Relaxed structures from a DFT study of one Ru atom on free-standing monolayer h-BN with a single B vacancy whose 3 rim atoms are replaced by O

They can include metastable forms and reference structures, such as a clean host or a free molecule. Learned potentials proposed many of the starting structures, and made any amorphous part.

A slab (B35N33O3Ru), relaxed in r2SCAN+rVV10:
72
Lattice="14.9964 0 0 -7.4982 12.9873 0 0 0 14" pbc="T T F"
O 0.018 1.539 6.043
O 6.173 12.201 6.046
N 12.527 1.425 6.052
B 1.227 2.177 6.133
B 11.257 2.158 6.139
B 6.225 10.835 6.135
B 4.998 0 6.179
B 7.494 0 6.174
N 2.465 1.42 6.17
N 4.987 1.442 6.183
N 7.495 1.444 6.176
N 10.004 1.44 6.158
B -1.214 2.188 6.193
B 3.726 2.151 6.179
B 6.242 2.164 6.181
B 8.75 2.163 6.17
N -1.248 3.636 6.169
N 1.251 3.619 6.172
N 3.742 3.599 6.183
N 6.246 3.607 6.184
N 8.748 3.607 6.173
N 11.252 3.603 6.156
B -2.497 4.338 6.163
B -0.001 4.345 6.171
B 2.499 4.332 6.184
B 4.994 4.325 6.186
B 7.497 4.329 6.18
B 9.999 4.327 6.169
N -2.503 5.78 6.169
N 0 5.784 6.176
N 2.5 5.774 6.191
N 4.999 5.771 6.19
N 7.497 5.774 6.184
N 9.995 5.773 6.175
B -1.252 6.499 6.174
B 1.25 6.497 6.184
B 3.749 6.493 6.192
B 6.249 6.499 6.187
B 8.745 6.499 6.181
B 11.244 6.496 6.173
N -3.751 7.938 6.176
N -1.252 7.94 6.179
N 1.247 7.938 6.185
N 3.747 7.934 6.192
N 6.252 7.946 6.184
N 8.743 7.946 6.183
B -5 8.657 6.179
B -2.501 8.658 6.178
B -0.003 8.659 6.181
B 2.496 8.655 6.185
B 4.995 8.656 6.185
B 7.498 8.684 6.18
N -4.993 10.098 6.184
N -2.498 10.1 6.181
N -0.005 10.101 6.18
N 2.489 10.094 6.178
N 4.989 10.093 6.174
N 7.5 10.141 6.172
B -6.226 10.845 6.192
B -3.744 10.819 6.184
B -1.251 10.823 6.179
B 1.243 10.821 6.176
B 3.734 10.814 6.174
O -6.164 12.216 6.23
N 3.724 12.249 6.173
N -3.744 12.262 6.183
N -1.252 12.266 6.177
N 1.241 12.264 6.171
B 4.996 12.944 6.195
B -5.007 12.955 6.191
B 2.492 12.98 6.166
Ru 13.49 0.873 7.957

A slab (B35N33O3Ru), relaxed in r2SCAN+rVV10:
72
Lattice="14.9964 0 0 -7.4982 12.9873 0 0 0 14" pbc="T T F"
B 5.001 0.016 5.998
B 7.496 0.017 6
B 9.991 0.016 5.998
N 2.462 1.438 5.997
N 12.531 1.438 5.997
N 4.987 1.457 5.996
N 7.496 1.46 5.999
N 10.006 1.457 5.996
B -1.228 2.192 6.04
B 1.225 2.193 6.038
B 3.726 2.168 6
B 6.242 2.18 6
B 8.751 2.18 6
B 11.267 2.168 6
N -1.252 3.629 6.023
N 1.248 3.629 6.022
N 3.741 3.615 6.004
N 6.245 3.622 6
N 8.747 3.622 6
N 11.252 3.615 6.005
B -2.503 4.346 6.013
B 2.499 4.346 6.013
B 4.994 4.341 6.004
B 7.496 4.345 6.002
B 9.999 4.341 6.004
B -0.002 4.352 6.027
N -2.502 5.787 6.01
N -0.002 5.791 6.019
N 2.498 5.787 6.01
N 4.998 5.787 6.003
N 7.496 5.79 6
N 9.995 5.787 6.003
B -3.752 6.508 6.006
B -1.253 6.51 6.015
B 1.249 6.51 6.015
B 3.748 6.508 6.006
B 6.249 6.514 6.001
B 8.744 6.514 6.001
N -3.751 7.95 6
N -1.252 7.951 6.009
N 1.247 7.951 6.01
N 3.747 7.95 6.001
N 6.251 7.963 5.995
N 8.742 7.963 5.995
B -4.999 8.67 5.995
B -2.5 8.671 6.004
B -0.002 8.673 6.01
B 2.496 8.671 6.005
B 4.995 8.67 5.995
B 7.496 8.699 5.993
N -4.992 10.112 5.983
N -2.497 10.114 5.999
N -0.002 10.116 6.005
N 2.493 10.114 6
N 4.988 10.112 5.984
N 7.496 10.162 5.979
B -3.742 10.834 5.994
B -1.249 10.838 6.003
B 1.245 10.838 6.003
B 3.738 10.834 5.994
B -6.223 10.85 5.988
B 6.218 10.85 5.988
O -6.164 12.234 5.976
O 6.16 12.234 5.976
N -3.743 12.277 5.991
N -1.25 12.282 5.999
N 1.246 12.282 5.999
N 3.738 12.277 5.992
B -4.996 12.977 5.999
B 4.992 12.977 5.999
O -0.002 1.553 6.077
Ru 7.496 12.838 8.024

A slab (B35N33O3Ru), relaxed in r2SCAN+rVV10:
72
Lattice="14.9964 0 0 -7.4982 12.9873 0 0 0 14" pbc="T T F"
O -0.037 1.53 6.043
O -6.192 12.191 6.047
N 2.451 1.415 6.05
B 3.72 2.149 6.137
B -1.246 2.168 6.13
B -6.245 10.825 6.133
N 4.974 1.43 6.154
N 7.482 1.434 6.172
N 9.99 1.432 6.178
N 12.512 1.411 6.165
B 11.251 2.141 6.175
B 1.195 2.179 6.192
B 6.227 2.153 6.166
B 8.736 2.154 6.176
N -1.27 3.61 6.17
N 1.229 3.627 6.169
N 3.725 3.593 6.155
N 6.229 3.597 6.17
N 8.732 3.597 6.18
N 11.235 3.59 6.18
B -0.018 4.335 6.17
B 2.478 4.329 6.162
B 4.978 4.317 6.166
B 7.48 4.319 6.177
B 9.983 4.316 6.183
B 12.478 4.323 6.182
N -2.519 5.765 6.188
N -0.019 5.774 6.175
N 2.484 5.77 6.167
N 4.982 5.764 6.173
N 7.48 5.764 6.18
N 9.979 5.762 6.187
B -1.269 6.488 6.182
B 1.233 6.489 6.173
B 3.733 6.486 6.17
B 6.233 6.489 6.177
B 8.728 6.489 6.183
B 11.229 6.484 6.189
N -3.766 7.925 6.189
N -1.266 7.928 6.183
N 1.233 7.93 6.176
N 3.732 7.928 6.173
N 6.234 7.937 6.179
N 8.726 7.936 6.181
B -2.515 8.645 6.182
B -0.017 8.649 6.178
B 2.482 8.648 6.175
B 4.98 8.648 6.175
B 9.982 8.646 6.182
B 7.48 8.674 6.176
N -5.008 10.084 6.172
N -2.508 10.085 6.175
N -0.015 10.091 6.176
N 2.479 10.09 6.177
N 4.974 10.088 6.179
N 7.477 10.132 6.168
B -3.753 10.805 6.171
B -1.263 10.812 6.173
B 1.232 10.813 6.174
B 3.725 10.809 6.179
B 6.207 10.835 6.187
N -3.743 12.24 6.169
O 6.144 12.206 6.224
N -1.26 12.254 6.167
N 1.233 12.256 6.172
N 3.725 12.252 6.178
B -5.015 12.934 6.193
B 4.988 12.946 6.186
B -2.511 12.97 6.162
B -0.015 12.978 6.169
B 2.481 12.978 6.174
Ru 1.494 0.866 7.957

A slab (B35N33O3Ru), relaxed in r2SCAN+rVV10:
72
Lattice="14.9964 0 0 -7.4982 12.9873 0 0 0 14" pbc="T T F"
N 7.497 10.162 6.047
O -6.157 12.259 6.043
O 6.154 12.259 6.046
B 2.498 0 6.125
B 12.495 0 6.126
N 6.248 7.969 6.149
N 8.746 7.969 6.149
B 7.497 8.696 6.133
B 5.001 0.024 6.172
B 7.497 0.026 6.178
B 9.993 0.024 6.172
N 2.462 1.451 6.156
N 4.987 1.467 6.17
N 7.497 1.47 6.176
N 10.007 1.467 6.17
N 12.532 1.451 6.158
O -0.001 1.569 6.212
B -1.22 2.2 6.175
B 1.217 2.2 6.174
B 3.725 2.177 6.164
B 6.242 2.189 6.172
B 8.752 2.189 6.172
B 11.269 2.177 6.166
N -1.251 3.641 6.166
N 1.248 3.641 6.165
N 3.741 3.624 6.166
N 6.246 3.632 6.169
N 8.748 3.632 6.17
N 11.253 3.624 6.167
B 4.994 4.35 6.166
B 10 4.35 6.167
B -2.501 4.355 6.163
B -0.001 4.362 6.165
B 2.499 4.355 6.162
B 7.497 4.354 6.167
N -2.5 5.796 6.161
N -0.001 5.8 6.163
N 2.498 5.796 6.16
N 4.997 5.795 6.162
N 7.497 5.799 6.162
N 9.997 5.795 6.163
B -3.749 6.516 6.16
B -1.251 6.519 6.162
B 1.249 6.519 6.162
B 3.747 6.516 6.159
B 6.247 6.522 6.158
B 8.746 6.522 6.158
N -3.745 7.956 6.158
N -1.249 7.959 6.164
N 1.246 7.959 6.164
N 3.742 7.956 6.158
B -4.991 8.681 6.156
B -2.497 8.68 6.163
B -0.001 8.682 6.166
B 2.494 8.68 6.162
B 4.988 8.681 6.155
N -4.974 10.114 6.164
N -2.49 10.122 6.166
N -0.001 10.124 6.171
N 2.488 10.122 6.166
N 4.971 10.114 6.164
B -3.737 10.84 6.164
B -1.247 10.847 6.172
B 1.244 10.847 6.172
B 3.734 10.84 6.164
B -6.211 10.867 6.19
B 6.208 10.867 6.191
N -3.74 12.287 6.163
N -1.248 12.291 6.178
N 1.246 12.291 6.178
N 3.737 12.287 6.163
Ru 7.499 11.261 7.957

A slab (B35N33O3Ru), relaxed in r2SCAN+rVV10:
72
Lattice="14.9964 0 0 -7.4982 12.9873 0 0 0 14" pbc="T T F"
O 0.976 1.936 5.754
Ru -0.172 0.752 6.674
B 1.413 2.212 7.047
B 13.638 2.127 7.479
N 2.542 1.406 7.631
N 1.255 3.599 7.571
N -1.281 3.566 7.65
B -0.005 4.281 7.662
O -6.149 12.228 7.689
O 6.091 12.242 7.715
B 2.478 4.308 7.798
N 7.476 10.167 7.822
B -6.229 10.843 7.815
B 6.192 10.839 7.839
B -4.953 12.98 7.773
N 12.428 1.405 7.903
B 3.75 2.142 7.875
N 3.742 3.592 7.87
B 12.482 4.295 7.857
N -2.52 5.743 7.924
N -0.019 5.731 7.857
N 2.483 5.754 7.934
B -1.263 6.456 7.932
B 1.226 6.459 7.94
N 8.721 7.952 7.941
B 7.477 8.69 7.908
N -5.01 10.097 7.932
B 4.894 12.967 7.929
B 11.2 2.149 8.044
N 11.219 3.59 7.982
B 4.978 4.319 7.986
B 9.975 4.321 8.041
N 4.984 5.77 7.989
N 7.478 5.776 8.02
N 9.972 5.768 7.999
B 3.727 6.477 7.986
B 6.23 6.497 7.991
B 8.724 6.497 7.99
B 11.231 6.472 7.974
N -3.769 7.921 7.992
N -1.268 7.905 8.026
N 1.226 7.907 8.043
N 3.73 7.927 8.027
N 6.234 7.954 7.955
B -2.513 8.632 8.038
B 9.983 8.649 7.957
B 4.974 8.651 7.991
N 4.97 10.104 7.983
B -3.75 10.808 8.016
N -3.742 12.247 8.009
N 4.992 1.429 8.088
B 6.229 2.159 8.142
N 6.23 3.603 8.085
N 8.724 3.603 8.124
B 7.476 4.328 8.083
B -0.022 8.628 8.079
B 2.471 8.631 8.072
N -2.513 10.077 8.09
N 2.468 10.076 8.139
B 3.704 10.801 8.087
N 3.691 12.241 8.127
B -2.502 12.977 8.105
N 7.474 1.433 8.223
N 9.959 1.43 8.191
B 8.716 2.16 8.19
N -0.023 10.073 8.165
B -1.267 10.801 8.158
B 1.219 10.8 8.192
N -1.266 12.245 8.198
N 1.216 12.245 8.246
B -0.027 12.975 8.234
B 2.448 12.977 8.204

A slab (B35N33O3Ru), relaxed in r2SCAN+rVV10:
72
Lattice="14.9964 0 0 -7.4982 12.9873 0 0 0 14" pbc="T T F"
N 11.234 3.654 5.813
B -2.521 4.385 5.798
B 9.98 4.366 5.816
N -2.504 5.819 5.754
N 9.989 5.805 5.781
B -3.758 6.53 5.765
B -1.251 6.538 5.806
N -3.745 7.967 5.796
N -1.242 7.977 5.829
B -2.495 8.69 5.834
N 8.735 3.637 5.885
N -1.263 3.677 5.874
B -0.009 4.386 5.914
B 7.483 4.356 5.927
N 0.001 5.818 5.861
N 7.488 5.796 5.925
B 1.254 6.539 5.93
B 8.738 6.519 5.863
N 8.751 7.956 5.913
B -4.997 8.672 5.89
B 0.01 8.699 5.916
N -2.491 10.132 5.9
B 4.994 0.024 6.039
B 7.503 0.031 6.024
N 7.484 1.474 6.004
N 9.994 1.483 6.02
B 6.228 2.189 6.015
B 8.739 2.195 5.964
B 11.232 2.22 5.958
N 1.228 3.638 6.02
N 6.23 3.63 5.99
B 4.981 4.35 6.018
B 2.488 4.361 6.013
N 2.493 5.8 5.978
N 4.988 5.792 6.021
B 3.747 6.527 6.021
B 6.242 6.523 6.023
N 1.259 7.979 5.955
N -4.985 10.111 5.984
N 0.013 10.14 5.966
B -3.742 10.837 5.975
B -1.239 10.855 5.954
N -1.251 12.297 6.002
B 10.015 0.036 6.141
N 4.967 1.465 6.06
N 12.49 1.528 6.096
B 3.706 2.173 6.094
B -1.29 2.272 6.071
N 3.721 3.618 6.051
N 3.751 7.966 6.071
N 6.253 7.957 6.137
B 2.513 8.702 6.061
B 7.513 8.675 6.128
N 2.521 10.145 6.14
B 1.27 10.86 6.063
N -3.756 12.284 6.061
N 1.26 12.304 6.073
N 2.426 1.436 6.176
B 1.202 2.212 6.161
B 5.001 8.693 6.207
B -6.224 10.793 6.223
B -5.013 12.966 6.18
O -0.063 1.598 6.282
B 3.783 10.857 6.336
O -6.171 12.205 6.305
N 3.765 12.32 6.346
N 5.004 10.108 6.43
N 7.546 10.09 6.369
B 12.471 0.119 6.518
B 6.284 10.664 6.954
Ru 6.756 12.768 7.326
O 6.305 11.182 8.246

A slab (B35N33O3Ru, net moment 2 μB), relaxed in r2SCAN+rVV10:
72
Lattice="14.9964 0 0 -7.4982 12.9873 0 0 0 14" pbc="T T F"
Ru 14.843 0.084 5.976
O -6.183 12.229 7.925
B 4.986 0.011 7.982
B 7.482 0.012 7.989
B 9.978 0.011 8
N 2.448 1.433 8.001
N 12.521 1.431 8.018
N 4.973 1.452 7.991
N 7.483 1.455 7.992
N 9.994 1.452 8.001
O -0.013 1.552 8.021
B -1.241 2.194 8.009
B 1.214 2.192 7.999
B 3.712 2.163 7.996
B 6.228 2.175 7.992
B 8.738 2.174 7.994
B 11.254 2.162 8.003
N -1.265 3.628 8.012
N 1.235 3.628 8.005
N 3.727 3.61 8
N 6.232 3.617 7.995
N 8.735 3.617 7.995
N 11.239 3.609 8
B 2.487 4.343 7.998
B 4.981 4.336 7.996
B 7.483 4.34 7.994
B 9.986 4.335 7.994
B 12.48 4.343 8
B -0.015 4.35 8.002
N -2.516 5.784 7.994
N -0.016 5.788 7.995
N 2.485 5.784 7.996
N 4.984 5.782 7.997
N 7.483 5.784 7.995
N 9.981 5.782 7.992
B -1.267 6.506 7.99
B 1.235 6.506 7.992
B 3.735 6.504 7.995
B 6.235 6.509 7.996
B 8.731 6.509 7.992
B 11.23 6.504 7.989
N -3.765 7.947 7.984
N -1.266 7.948 7.984
N 1.234 7.948 7.989
N 3.733 7.946 7.996
N 6.237 7.957 8
N 8.728 7.957 7.991
B -2.515 8.668 7.979
B -0.016 8.669 7.984
B 2.483 8.667 7.992
B 4.982 8.665 7.999
B 7.483 8.693 7.997
B 9.983 8.667 7.982
N -5.009 10.109 7.974
N -2.512 10.11 7.974
N -0.016 10.112 7.984
N 2.479 10.109 7.996
N 4.975 10.106 8.006
N 7.483 10.153 8.002
B -6.242 10.847 7.959
B -3.758 10.83 7.969
B -1.264 10.834 7.979
B 1.232 10.834 7.99
B 3.725 10.828 8.002
B 6.208 10.843 8
O 6.149 12.225 8.024
N -3.759 12.273 7.974
N -1.265 12.277 7.984
N 1.232 12.277 7.994
N 3.725 12.271 8.013
B -5.015 12.972 7.959
B 4.98 12.968 8.01
